Relaxed structures from a DFT study of HN(CH3)2 adsorbed on N-terminated ε-TaN(10-11)

They can include metastable forms and reference structures, such as a clean host or a free molecule. Learned potentials proposed many of the starting structures, and made any amorphous part.

A slab (C2H7N49Ta48), relaxed in rev-vdW-DF2 with the first 56 atoms held:
106
Lattice="10.7408 0 0 0 10.4199 0 0 0 25" pbc="T T F"
N 3.712 1.023 6
N 9.083 3.628 6
N 3.712 6.233 6
N 9.083 8.838 6
Ta 5.541 0 6.553
Ta 0.17 2.605 6.553
Ta 5.541 5.21 6.553
Ta 0.17 7.815 6.553
Ta 2.224 0 6.961
N 7.594 0.559 6.961
Ta 7.594 2.605 6.961
N 2.224 3.164 6.961
Ta 2.224 5.21 6.961
N 7.594 5.769 6.961
Ta 7.594 7.815 6.961
N 2.224 8.374 6.961
Ta 9.648 0 7.369
Ta 4.277 2.605 7.369
Ta 9.648 5.21 7.369
Ta 4.277 7.815 7.369
N 0.735 1.023 7.922
N 6.106 3.628 7.922
N 0.735 6.233 7.922
N 6.106 8.838 7.922
N 5.292 1.023 8.447
N 10.662 3.628 8.447
N 5.292 6.233 8.447
N 10.662 8.838 8.447
Ta 7.12 0 9
Ta 1.75 2.605 9
Ta 7.12 5.21 9
Ta 1.75 7.815 9
Ta 3.803 0 9.408
N 9.174 0.559 9.408
Ta 9.174 2.605 9.408
N 3.803 3.164 9.408
Ta 3.803 5.21 9.408
N 9.174 5.769 9.408
Ta 9.174 7.815 9.408
N 3.803 8.374 9.408
Ta 0.486 0 9.816
Ta 5.857 2.605 9.816
Ta 0.486 5.21 9.816
Ta 5.857 7.815 9.816
N 2.315 1.023 10.369
N 7.685 3.628 10.369
N 2.315 6.233 10.369
N 7.685 8.838 10.369
N 6.872 1.023 10.894
N 1.501 3.628 10.894
N 6.872 6.233 10.894
N 1.501 8.838 10.894
Ta 8.7 0 11.447
Ta 3.33 2.605 11.447
Ta 8.7 5.21 11.447
Ta 3.33 7.815 11.447
Ta 5.385 5.199 11.847
Ta 0.019 7.8 11.85
N 0.007 0.555 11.856
Ta 0.014 2.596 11.852
N 5.385 3.16 11.86
N 0.012 5.761 11.857
N 5.378 8.363 11.855
Ta 5.391 10.404 11.851
Ta 7.448 2.607 12.271
Ta 2.065 5.206 12.266
Ta 7.436 7.809 12.263
Ta 2.066 10.418 12.27
N 3.908 1.022 12.797
N 9.272 3.635 12.795
N 3.898 6.232 12.794
N 9.274 8.835 12.793
N 3.043 3.602 13.338
N 8.414 6.212 13.329
N 3.039 8.816 13.341
N 8.413 1.001 13.353
Ta 10.346 0.018 13.929
Ta 4.985 2.634 13.934
Ta 10.349 5.218 13.931
Ta 4.971 7.835 13.934
N 1.636 0.59 14.327
Ta 1.488 2.597 14.265
N 6.994 3.225 14.292
Ta 6.854 5.226 14.253
N 1.63 5.798 14.32
Ta 1.49 7.809 14.273
N 7.004 8.382 14.322
Ta 6.862 10.391 14.252
Ta 3.743 0.031 14.594
Ta 3.727 5.237 14.594
Ta 9.101 7.841 14.59
Ta 9.084 2.614 14.669
N 5.399 0.983 15.163
N 0.007 3.581 15.164
N 5.365 6.196 15.162
N 0.002 8.799 15.164
H 7.487 1.843 16.731
N 8.383 2.345 16.837
H 7.305 4.166 17.005
H 9.419 0.524 17.177
C 8.097 3.623 17.537
H 9.008 4.236 17.543
C 9.298 1.504 17.653
H 10.279 1.996 17.697
H 7.769 3.431 18.572
H 8.901 1.387 18.676

A slab (C2H7N49Ta48), relaxed in rev-vdW-DF2 with the first 56 atoms held:
106
Lattice="10.7408 0 0 0 10.4199 0 0 0 25" pbc="T T F"
N 3.712 1.023 6
N 9.083 3.628 6
N 3.712 6.233 6
N 9.083 8.838 6
Ta 5.541 0 6.553
Ta 0.17 2.605 6.553
Ta 5.541 5.21 6.553
Ta 0.17 7.815 6.553
Ta 2.224 0 6.961
N 7.594 0.559 6.961
Ta 7.594 2.605 6.961
N 2.224 3.164 6.961
Ta 2.224 5.21 6.961
N 7.594 5.769 6.961
Ta 7.594 7.815 6.961
N 2.224 8.374 6.961
Ta 9.648 0 7.369
Ta 4.277 2.605 7.369
Ta 9.648 5.21 7.369
Ta 4.277 7.815 7.369
N 0.735 1.023 7.922
N 6.106 3.628 7.922
N 0.735 6.233 7.922
N 6.106 8.838 7.922
N 5.292 1.023 8.447
N 10.662 3.628 8.447
N 5.292 6.233 8.447
N 10.662 8.838 8.447
Ta 7.12 0 9
Ta 1.75 2.605 9
Ta 7.12 5.21 9
Ta 1.75 7.815 9
Ta 3.803 0 9.408
N 9.174 0.559 9.408
Ta 9.174 2.605 9.408
N 3.803 3.164 9.408
Ta 3.803 5.21 9.408
N 9.174 5.769 9.408
Ta 9.174 7.815 9.408
N 3.803 8.374 9.408
Ta 0.486 0 9.816
Ta 5.857 2.605 9.816
Ta 0.486 5.21 9.816
Ta 5.857 7.815 9.816
N 2.315 1.023 10.369
N 7.685 3.628 10.369
N 2.315 6.233 10.369
N 7.685 8.838 10.369
N 6.872 1.023 10.894
N 1.501 3.628 10.894
N 6.872 6.233 10.894
N 1.501 8.838 10.894
Ta 8.7 0 11.447
Ta 3.33 2.605 11.447
Ta 8.7 5.21 11.447
Ta 3.33 7.815 11.447
Ta 5.385 5.199 11.847
N 0.007 0.555 11.855
Ta 0.014 2.596 11.852
N 5.385 3.16 11.86
N 0.012 5.761 11.857
Ta 0.019 7.8 11.85
N 5.378 8.363 11.855
Ta 5.391 10.404 11.851
Ta 7.448 2.607 12.271
Ta 2.065 5.206 12.266
Ta 7.436 7.809 12.263
Ta 2.066 10.418 12.27
N 3.908 1.022 12.797
N 9.273 3.635 12.794
N 3.899 6.232 12.794
N 9.274 8.835 12.793
N 3.043 3.602 13.338
N 8.415 6.212 13.329
N 3.039 8.816 13.341
N 8.413 1.001 13.353
Ta 10.346 0.018 13.929
Ta 4.985 2.633 13.935
Ta 10.349 5.217 13.931
Ta 4.971 7.835 13.934
N 1.636 0.59 14.327
Ta 1.488 2.597 14.265
N 6.994 3.224 14.293
Ta 6.854 5.226 14.253
N 1.63 5.798 14.32
Ta 1.49 7.809 14.273
N 7.003 8.382 14.323
Ta 6.862 10.391 14.252
Ta 3.743 0.03 14.594
Ta 3.727 5.236 14.595
Ta 9.101 7.842 14.591
Ta 9.084 2.614 14.668
N 5.399 0.982 15.163
N 0.007 3.581 15.164
N 5.365 6.195 15.162
N 0.002 8.799 15.164
H 7.511 1.814 16.743
N 8.396 2.337 16.84
H 7.271 4.128 17.009
H 9.475 0.542 17.181
C 8.084 3.612 17.536
H 8.978 4.248 17.527
C 9.336 1.522 17.654
H 10.306 2.036 17.687
H 7.774 3.417 18.576
H 8.949 1.402 18.68

A slab (C2H7N49Ta48), relaxed in rev-vdW-DF2 with the first 56 atoms held:
106
Lattice="10.7408 0 0 0 10.4199 0 0 0 25" pbc="T T F"
N 3.712 1.023 6
N 9.083 3.628 6
N 3.712 6.233 6
N 9.083 8.838 6
Ta 5.541 0 6.553
Ta 0.17 2.605 6.553
Ta 5.541 5.21 6.553
Ta 0.17 7.815 6.553
Ta 2.224 0 6.961
N 7.594 0.559 6.961
Ta 7.594 2.605 6.961
N 2.224 3.164 6.961
Ta 2.224 5.21 6.961
N 7.594 5.769 6.961
Ta 7.594 7.815 6.961
N 2.224 8.374 6.961
Ta 9.648 0 7.369
Ta 4.277 2.605 7.369
Ta 9.648 5.21 7.369
Ta 4.277 7.815 7.369
N 0.735 1.023 7.922
N 6.106 3.628 7.922
N 0.735 6.233 7.922
N 6.106 8.838 7.922
N 5.292 1.023 8.447
N 10.662 3.628 8.447
N 5.292 6.233 8.447
N 10.662 8.838 8.447
Ta 7.12 0 9
Ta 1.75 2.605 9
Ta 7.12 5.21 9
Ta 1.75 7.815 9
Ta 3.803 0 9.408
N 9.174 0.559 9.408
Ta 9.174 2.605 9.408
N 3.803 3.164 9.408
Ta 3.803 5.21 9.408
N 9.174 5.769 9.408
Ta 9.174 7.815 9.408
N 3.803 8.374 9.408
Ta 0.486 0 9.816
Ta 5.857 2.605 9.816
Ta 0.486 5.21 9.816
Ta 5.857 7.815 9.816
N 2.315 1.023 10.369
N 7.685 3.628 10.369
N 2.315 6.233 10.369
N 7.685 8.838 10.369
N 6.872 1.023 10.894
N 1.501 3.628 10.894
N 6.872 6.233 10.894
N 1.501 8.838 10.894
Ta 8.7 0 11.447
Ta 3.33 2.605 11.447
Ta 8.7 5.21 11.447
Ta 3.33 7.815 11.447
Ta 0.015 7.805 11.849
Ta 5.387 10.407 11.847
N 0.012 0.551 11.857
Ta 0.018 2.591 11.851
N 5.379 3.156 11.856
Ta 5.39 5.196 11.852
N 0.007 5.764 11.856
N 5.385 8.368 11.858
Ta 7.436 2.602 12.265
Ta 2.064 5.207 12.268
Ta 7.449 7.815 12.272
Ta 2.067 10.418 12.265
N 3.903 1.022 12.793
N 9.274 3.626 12.795
N 3.903 6.231 12.795
N 9.273 8.841 12.798
N 8.413 1.002 13.331
N 3.039 3.604 13.337
N 3.045 8.815 13.334
N 8.415 6.213 13.356
Ta 10.35 0.01 13.931
Ta 4.975 2.625 13.934
Ta 10.347 5.226 13.931
Ta 4.98 7.839 13.93
Ta 6.861 0.007 14.262
N 1.634 0.592 14.318
Ta 1.491 2.6 14.272
N 7.004 3.184 14.324
Ta 6.862 5.194 14.26
N 1.631 5.795 14.326
Ta 1.492 7.806 14.255
N 6.993 8.421 14.297
Ta 3.731 0.029 14.594
Ta 9.1 2.63 14.594
Ta 3.733 5.237 14.593
Ta 9.076 7.831 14.672
N 0.028 8.797 15.143
N 5.371 0.983 15.161
N 0 3.585 15.164
N 5.378 6.189 15.155
N 8.691 7.905 16.941
H 6.702 8.641 16.98
H 9.06 8.855 17.093
H 6.856 6.893 17.235
H 10.598 7.071 17.347
H 9.228 5.941 17.51
C 7.306 7.866 17.468
C 9.564 6.969 17.697
H 7.307 8.026 18.558
H 9.512 7.186 18.778

A slab (C2H7N49Ta48), relaxed in rev-vdW-DF2 with the first 56 atoms held:
106
Lattice="10.7408 0 0 0 10.4199 0 0 0 25" pbc="T T F"
N 3.712 1.023 6
N 9.083 3.628 6
N 3.712 6.233 6
N 9.083 8.838 6
Ta 5.541 0 6.553
Ta 0.17 2.605 6.553
Ta 5.541 5.21 6.553
Ta 0.17 7.815 6.553
Ta 2.224 0 6.961
N 7.594 0.559 6.961
Ta 7.594 2.605 6.961
N 2.224 3.164 6.961
Ta 2.224 5.21 6.961
N 7.594 5.769 6.961
Ta 7.594 7.815 6.961
N 2.224 8.374 6.961
Ta 9.648 0 7.369
Ta 4.277 2.605 7.369
Ta 9.648 5.21 7.369
Ta 4.277 7.815 7.369
N 0.735 1.023 7.922
N 6.106 3.628 7.922
N 0.735 6.233 7.922
N 6.106 8.838 7.922
N 5.292 1.023 8.447
N 10.662 3.628 8.447
N 5.292 6.233 8.447
N 10.662 8.838 8.447
Ta 7.12 0 9
Ta 1.75 2.605 9
Ta 7.12 5.21 9
Ta 1.75 7.815 9
Ta 3.803 0 9.408
N 9.174 0.559 9.408
Ta 9.174 2.605 9.408
N 3.803 3.164 9.408
Ta 3.803 5.21 9.408
N 9.174 5.769 9.408
Ta 9.174 7.815 9.408
N 3.803 8.374 9.408
Ta 0.486 0 9.816
Ta 5.857 2.605 9.816
Ta 0.486 5.21 9.816
Ta 5.857 7.815 9.816
N 2.315 1.023 10.369
N 7.685 3.628 10.369
N 2.315 6.233 10.369
N 7.685 8.838 10.369
N 6.872 1.023 10.894
N 1.501 3.628 10.894
N 6.872 6.233 10.894
N 1.501 8.838 10.894
Ta 8.7 0 11.447
Ta 3.33 2.605 11.447
Ta 8.7 5.21 11.447
Ta 3.33 7.815 11.447
Ta 5.385 5.199 11.847
N 0.007 0.555 11.856
Ta 0.014 2.596 11.852
N 5.385 3.16 11.86
N 0.012 5.761 11.857
Ta 0.019 7.8 11.85
N 5.378 8.364 11.855
Ta 5.391 10.404 11.851
Ta 7.448 2.607 12.271
Ta 2.065 5.206 12.266
Ta 7.436 7.809 12.263
Ta 2.066 10.418 12.27
N 3.908 1.022 12.797
N 9.273 3.635 12.794
N 3.899 6.232 12.794
N 9.274 8.835 12.793
N 3.043 3.602 13.338
N 8.415 6.212 13.329
N 3.039 8.816 13.341
N 8.413 1.001 13.353
Ta 10.346 0.018 13.929
Ta 4.985 2.633 13.934
Ta 10.349 5.218 13.931
Ta 4.971 7.835 13.934
N 1.635 0.59 14.327
Ta 1.488 2.597 14.265
N 6.994 3.224 14.292
Ta 6.854 5.226 14.252
N 1.63 5.798 14.32
Ta 1.49 7.809 14.273
N 7.004 8.383 14.322
Ta 6.862 10.392 14.252
Ta 3.743 0.031 14.594
Ta 3.727 5.237 14.594
Ta 9.101 7.841 14.591
Ta 9.083 2.614 14.669
N 5.398 0.982 15.163
N 0.008 3.581 15.163
N 5.365 6.195 15.162
N 0.002 8.799 15.164
H 7.517 1.812 16.745
N 8.394 2.348 16.841
H 7.241 4.122 17
H 9.501 0.572 17.193
C 8.062 3.622 17.529
H 8.946 4.274 17.516
C 9.344 1.551 17.662
H 10.304 2.082 17.698
H 7.755 3.429 18.57
H 8.954 1.427 18.687

A slab (C2H7N49Ta48), relaxed in rev-vdW-DF2 with the first 56 atoms held:
106
Lattice="10.7408 0 0 0 10.4199 0 0 0 25" pbc="T T F"
N 3.712 1.023 6
N 9.083 3.628 6
N 3.712 6.233 6
N 9.083 8.838 6
Ta 5.541 0 6.553
Ta 0.17 2.605 6.553
Ta 5.541 5.21 6.553
Ta 0.17 7.815 6.553
Ta 2.224 0 6.961
N 7.594 0.559 6.961
Ta 7.594 2.605 6.961
N 2.224 3.164 6.961
Ta 2.224 5.21 6.961
N 7.594 5.769 6.961
Ta 7.594 7.815 6.961
N 2.224 8.374 6.961
Ta 9.648 0 7.369
Ta 4.277 2.605 7.369
Ta 9.648 5.21 7.369
Ta 4.277 7.815 7.369
N 0.735 1.023 7.922
N 6.106 3.628 7.922
N 0.735 6.233 7.922
N 6.106 8.838 7.922
N 5.292 1.023 8.447
N 10.662 3.628 8.447
N 5.292 6.233 8.447
N 10.662 8.838 8.447
Ta 7.12 0 9
Ta 1.75 2.605 9
Ta 7.12 5.21 9
Ta 1.75 7.815 9
Ta 3.803 0 9.408
N 9.174 0.559 9.408
Ta 9.174 2.605 9.408
N 3.803 3.164 9.408
Ta 3.803 5.21 9.408
N 9.174 5.769 9.408
Ta 9.174 7.815 9.408
N 3.803 8.374 9.408
Ta 0.486 0 9.816
Ta 5.857 2.605 9.816
Ta 0.486 5.21 9.816
Ta 5.857 7.815 9.816
N 2.315 1.023 10.369
N 7.685 3.628 10.369
N 2.315 6.233 10.369
N 7.685 8.838 10.369
N 6.872 1.023 10.894
N 1.501 3.628 10.894
N 6.872 6.233 10.894
N 1.501 8.838 10.894
Ta 8.7 0 11.447
Ta 3.33 2.605 11.447
Ta 8.7 5.21 11.447
Ta 3.33 7.815 11.447
Ta 0.014 7.804 11.847
Ta 5.389 10.405 11.85
N 0.008 0.549 11.855
Ta 0.021 2.589 11.851
N 5.378 3.16 11.856
Ta 5.385 5.201 11.852
N 0.015 5.765 11.86
N 5.382 8.366 11.857
Ta 7.437 2.603 12.27
Ta 2.077 5.212 12.271
Ta 7.436 7.811 12.266
Ta 2.066 10.414 12.263
N 3.903 1.02 12.793
N 9.278 3.627 12.797
N 3.902 6.24 12.795
N 9.269 8.837 12.794
N 8.41 1.002 13.341
N 8.413 6.207 13.338
N 3.044 8.817 13.329
N 3.043 3.606 13.353
Ta 10.342 0.02 13.934
Ta 4.976 2.623 13.929
Ta 10.355 5.238 13.934
Ta 4.979 7.823 13.931
N 1.633 0.568 14.322
Ta 1.492 2.577 14.252
N 7.006 3.194 14.327
Ta 6.858 5.202 14.265
N 1.623 5.83 14.293
Ta 1.483 7.831 14.253
N 7 8.403 14.32
Ta 6.861 10.414 14.273
Ta 3.731 0.026 14.591
Ta 9.113 2.636 14.594
Ta 9.098 7.842 14.594
Ta 3.714 5.219 14.669
N 5.372 0.984 15.164
N 0.028 3.588 15.163
N 5.378 6.186 15.163
N 10.735 8.8 15.162
H 2.117 4.462 16.738
N 3.018 4.956 16.839
H 1.957 6.787 17.009
H 4.039 3.128 17.178
C 2.746 6.238 17.539
H 3.662 6.843 17.54
C 3.93 4.11 17.653
H 4.915 4.593 17.691
H 2.42 6.05 18.576
H 3.537 3.998 18.678
